Relaxed structures: Fm-3m LaH2(111) on Fm-3m Cu(110)

5 cells of LaH2(111) on 8 of Cu(110), with [1-21] along [001]; the film is strained by +3.1% and +1.1% in the plane and −0.5% along its normal. The learned potential PET-MAD placed the film on the substrate, for up to three pairs of terminations. DFT then relaxed up to 6 Å on each side of the interface, with the rest of the substrate held and the rest of the film rigid, and the same atoms of each slab alone.

The interface (80 Cu, 40 H and 20 La atoms), relaxed in r2SCAN+rVV10:
140
Lattice="0 7.1388 0 -10.0957 -3.5694 0 0 0 38.4" pbc="T T F"
Cu -8.83 -1.787 7.323
Cu -6.306 -1.787 7.323
Cu -8.83 1.783 7.323
Cu -6.306 1.783 7.323
Cu -3.782 1.783 7.323
Cu -1.258 1.783 7.323
Cu -3.782 5.352 7.323
Cu -1.258 5.352 7.323
Cu -10.092 -0.002 8.458
Cu -7.568 -0.002 8.458
Cu -5.044 -0.002 8.458
Cu -2.52 -0.002 8.458
Cu -10.092 3.568 8.458
Cu -7.568 3.568 8.458
Cu -5.044 3.568 8.458
Cu -2.52 3.568 8.458
Cu -8.829 -1.784 9.756
Cu -6.305 -1.785 9.756
Cu -8.829 1.785 9.756
Cu -6.305 1.785 9.756
Cu -3.781 1.785 9.756
Cu -1.257 1.785 9.756
Cu -3.781 5.354 9.756
Cu -1.257 5.354 9.756
Cu -10.094 -3.569 10.991
Cu -10.094 0 10.991
Cu -7.57 0 10.991
Cu -5.046 0 10.991
Cu -2.523 0 10.991
Cu -7.57 3.569 10.991
Cu -5.046 3.569 10.991
Cu -2.523 3.569 10.991
Cu -8.834 -1.785 12.229
Cu -6.31 -1.785 12.229
Cu -8.834 1.785 12.229
Cu -6.31 1.785 12.229
Cu -3.786 1.785 12.229
Cu -1.262 1.785 12.229
Cu -3.786 5.354 12.229
Cu -1.262 5.354 12.229
Cu -7.577 0.003 13.501
Cu -5.049 0 13.477
Cu -2.522 0.001 13.492
Cu -7.575 3.567 13.483
Cu -5.053 3.571 13.492
Cu -2.525 3.568 13.478
Cu 0 3.573 13.501
Cu 0.001 7.136 13.484
Cu -8.837 -1.771 14.744
Cu -6.318 -1.79 14.749
Cu -6.318 1.793 14.737
Cu -3.788 1.784 14.735
Cu -3.79 5.353 14.735
Cu -1.261 5.362 14.737
Cu -8.838 1.773 14.783
Cu -1.261 1.779 14.751
Cu -5.064 0.013 15.945
Cu -2.517 3.582 15.946
Cu -7.569 0 16.027
Cu -2.531 -0.017 16.008
Cu -10.083 3.572 15.973
Cu -7.595 3.572 15.972
Cu -5.052 3.553 16.008
Cu -0.014 3.569 16.028
Cu -8.843 -1.754 17.241
Cu -6.37 1.809 17.24
Cu -3.731 1.805 17.24
Cu -3.853 5.37 17.243
Cu -1.218 5.381 17.236
Cu -6.283 -1.813 17.289
Cu -1.3 1.75 17.296
Cu -8.84 1.733 17.424
Cu -5.035 0.163 18.344
Cu -2.551 3.729 18.346
Cu -10.07 -3.506 18.436
Cu -7.61 3.642 18.431
Cu -7.523 -0.091 18.522
Cu -2.537 -0.142 18.515
Cu -5.053 3.426 18.515
Cu -0.068 3.487 18.519
H -6.986 -0.394 20.091
H -0.637 3.177 20.074
H -2.733 -0.408 20.172
H -4.884 3.165 20.175
La -4.822 -1.622 20.578
La -2.809 1.944 20.581
La -8.859 -1.747 20.716
La -6.875 1.919 20.672
La -0.746 5.487 20.676
H -4.829 0.771 21.426
H -2.794 4.342 21.425
H -8.857 0.607 21.479
H -0.862 0.766 21.466
H -6.76 4.336 21.464
H -8.857 3.069 21.911
H -4.823 -1.632 23.072
H -6.804 1.916 23.131
H -2.804 1.938 23.072
H -0.819 5.485 23.134
H -8.86 -1.619 23.162
La -8.86 0.737 23.877
La -4.815 0.726 23.881
La -0.792 0.733 23.88
La -6.835 4.298 23.878
La -2.807 4.294 23.88
H -6.842 -0.483 24.657
H -2.803 -0.482 24.657
H -8.861 3.087 24.657
H -4.823 3.087 24.657
H -0.784 3.087 24.657
H -8.861 0.725 26.312
H -4.823 0.725 26.312
H -0.784 0.725 26.312
H -6.842 4.295 26.312
H -2.803 4.295 26.312
La -6.84 -0.481 27.106
La -2.802 -0.481 27.106
La -8.86 3.089 27.106
La -4.821 3.089 27.106
La -0.783 3.089 27.106
H -8.861 -1.681 27.926
H -4.823 -1.681 27.926
H -6.842 1.889 27.926
H -2.804 1.889 27.926
H -0.785 5.458 27.926
H -6.849 -0.484 29.595
H -2.811 -0.484 29.595
H -8.869 3.085 29.595
H -4.83 3.085 29.595
H -0.792 3.085 29.595
La -8.86 -1.685 30.264
La -4.822 -1.685 30.264
La -6.841 1.885 30.264
La -2.803 1.885 30.264
La -0.784 5.454 30.264
H -8.863 0.691 31.122
H -4.825 0.691 31.122
H -0.786 0.691 31.122
H -6.844 4.26 31.122
H -2.806 4.26 31.122

The strained slab of Fm-3m LaH2(111) alone (40 H and 20 La atoms), relaxed in r2SCAN+rVV10:
60
Lattice="0 7.1388 0 -10.0957 -3.5694 0 0 0 25.6" pbc="T T F"
H -6.843 -0.463 7.172
H -2.805 -0.464 7.171
H -8.862 3.106 7.172
H -4.824 3.106 7.172
H -0.786 3.106 7.172
La -8.862 -1.662 8.061
La -4.824 -1.662 8.061
La -6.843 1.908 8.061
La -2.804 1.908 8.061
La -0.785 5.477 8.061
H -8.863 0.702 8.7
H -4.824 0.702 8.7
H -0.786 0.702 8.7
H -6.843 4.271 8.7
H -2.805 4.271 8.7
H -8.864 -1.669 10.392
H -4.826 -1.668 10.392
H -6.845 1.901 10.392
H -2.807 1.901 10.391
H -0.788 5.47 10.391
La -8.865 0.696 11.167
La -4.826 0.696 11.168
La -0.788 0.696 11.167
La -6.845 4.266 11.167
La -2.807 4.266 11.167
H -6.846 -0.507 11.972
H -2.807 -0.507 11.972
H -8.865 3.062 11.972
H -4.827 3.062 11.972
H -0.788 3.062 11.972
H -8.865 0.701 13.627
H -4.827 0.701 13.627
H -0.788 0.701 13.627
H -6.846 4.27 13.627
H -2.807 4.27 13.627
La -6.844 -0.506 14.421
La -2.806 -0.506 14.421
La -8.864 3.064 14.421
La -4.825 3.064 14.421
La -0.787 3.064 14.421
H -8.865 -1.705 15.241
H -4.827 -1.705 15.241
H -6.846 1.864 15.241
H -2.808 1.864 15.241
H -0.789 5.434 15.241
H -6.853 -0.509 16.91
H -2.815 -0.509 16.91
H -8.873 3.061 16.91
H -4.834 3.061 16.91
H -0.796 3.061 16.91
La -8.864 -1.709 17.579
La -6.845 1.86 17.579
La -2.807 1.86 17.579
La -4.826 5.429 17.579
La -0.787 5.429 17.579
H -8.867 0.666 18.437
H -4.829 0.666 18.437
H -0.79 0.666 18.437
H -6.848 4.235 18.437
H -2.81 4.235 18.437
